Relaxed surfaces of NbRe5Te8 (P1)

Miller indices refer to the conventional cell with roughly a = 7.1 Å, b = 7.1 Å, c = 7.1 Å, alpha = 94.0°, beta = 94.0°, gamma = 94.6°. A slab's termination, or an adsorbate's site, needn't be the most stable one. Unless it was free, the lattice is the bulk crystal's, which may come from another functional.

A (100) slab (2 Nb, 10 Re and 16 Te atoms), relaxed in r2SCAN+rVV10 with the first 10 atoms held:
28
Lattice="7.0995 0 0 -0.4952 7.0842 0 0 0 27.1107" pbc="T T F"
Te 5.865 1.633 10.958
Te 2.295 0.473 11.679
Re 3.586 2.862 11.833
Te 4.838 5.226 12.156
Te 1.179 3.967 12.679
Te 4.55 2.064 14.432
Te 0.779 0.72 15.067
Nb 2.033 3.187 15.305
Te 3.345 5.623 15.536
Te -0.263 4.41 16.261
Te 4.971 2.685 7.36
Te 1.348 1.301 7.998
Nb 2.6 3.739 8.294
Te 3.904 6.179 8.457
Te 0.292 4.95 9.183
Re 3.625 1.595 9.468
Re 4.852 3.953 9.776
Re 1.343 2.646 10.352
Re 2.589 5.042 10.662
Re 3.074 1.023 16.49
Re 4.313 3.414 16.802
Re 0.792 2.097 17.413
Re 2.028 4.475 17.723
Te 5.319 1.081 18.028
Re 3.036 2.305 18.761
Te 1.264 7.002 18.775
Te 4.288 4.622 19.227
Te 0.805 3.319 19.85

A (010) slab (2 Nb, 10 Re and 16 Te atoms), relaxed in r2SCAN+rVV10 with the first 10 atoms held:
28
Lattice="7.0858 0 0 0.5186 7.0825 0 0 0 27.2926" pbc="T T F"
Te 1.493 1.102 11.001
Re 2.862 3.285 11.901
Te 0.581 4.813 11.858
Te 5.134 1.856 12.174
Te 4.146 5.593 12.845
Te 2.035 2.519 14.447
Te 1.057 6.355 15.127
Re 3.263 4.826 15.426
Te 5.483 3.33 15.55
Te 4.677 6.962 16.333
Te 2.711 2.12 7.305
Te 1.65 5.808 8.036
Te 6.033 2.823 8.436
Re 3.803 4.285 8.457
Te 5.22 6.428 9.243
Nb 1.562 3.427 9.496
Re 3.838 1.988 9.791
Re 2.833 5.58 10.494
Re 5.105 4.139 10.743
Nb 0.988 3.982 16.56
Re 3.294 2.512 16.849
Re 2.304 6.115 17.541
Re 4.545 4.673 17.796
Te 0.933 1.647 18.106
Re 2.299 3.832 18.868
Te 7.127 5.334 18.967
Te 4.526 2.396 19.266
Te 3.531 5.953 19.959

A (001) slab (2 Nb, 10 Re and 16 Te atoms), relaxed in r2SCAN+rVV10 with the first 10 atoms held:
28
Lattice="7.0995 0 0 0.5545 7.064 0 0 0 27.2809" pbc="T T F"
Te 1.733 1.434 10.952
Te 0.846 4.962 11.677
Re 3.141 3.521 11.861
Te 5.393 2.055 12.166
Te 4.454 5.781 12.829
Te 2.354 2.715 14.452
Te 1.393 6.421 14.966
Re 3.679 5.013 15.395
Te 5.925 3.524 15.552
Te 4.609 0.095 16.255
Te 2.979 2.302 7.34
Te 1.948 5.834 7.844
Te 6.424 2.985 8.438
Re 4.175 4.46 8.411
Te 5.637 6.603 9.159
Re 1.902 3.641 9.45
Re 4.135 2.192 9.784
Nb 3.138 5.827 10.385
Re 5.415 4.333 10.729
Re 1.394 4.202 16.509
Re 3.645 2.738 16.836
Nb 2.665 6.379 17.46
Re 4.912 4.892 17.779
Te 1.239 1.993 18.054
Re 2.655 4.1 18.825
Te 7.459 5.522 18.819
Te 4.848 2.611 19.248
Te 3.909 6.159 19.979

A (110) slab (3 Nb, 15 Re and 24 Te atoms), relaxed in r2SCAN+rVV10 with the first 20 atoms held:
42
Lattice="7.1015 0 0 -0.0224 10.4156 0 0 0 29.9503" pbc="T T F"
Re 2.604 0.676 11.79
Te 0.664 5.035 12.178
Te 4.418 6.419 12.529
Te 1.198 8.888 12.625
Te 4.853 10.268 12.984
Nb 3.037 4.149 13.316
Re 2.028 6.533 13.965
Te 1.741 1.766 14.317
Te 5.376 3.215 14.486
Re 0.82 4.31 14.793
Re 4.327 5.71 15.149
Te 6.896 6.841 15.481
Te 3.358 8.157 15.63
Re 3.099 3.492 15.965
Re 2.087 5.873 16.578
Te 0.147 10.233 16.967
Te 3.923 1.201 17.317
Te 0.703 3.67 17.413
Te 4.358 5.05 17.772
Nb 2.52 9.346 18.104
Te 1.21 10.209 7.372
Te 4.809 1.3 7.725
Nb 3.567 9.359 8.556
Re 2.562 1.232 9.207
Te 2.338 7.026 9.428
Te 5.887 8.377 9.689
Re 1.324 9.492 10.017
Re 4.85 0.486 10.342
Te 0.318 1.645 10.628
Te 3.846 2.978 10.773
Re 3.592 8.704 11.191
Re 1.537 1.333 18.762
Te 1.235 6.942 19.15
Te 4.848 8.386 19.306
Re 0.276 9.517 19.59
Re 3.831 0.517 19.943
Te 6.396 1.654 20.313
Te 2.76 2.914 20.617
Re 2.571 8.732 20.687
Re 1.585 0.594 21.28
Te 0.348 8.809 22.218
Te 3.792 10.23 22.571
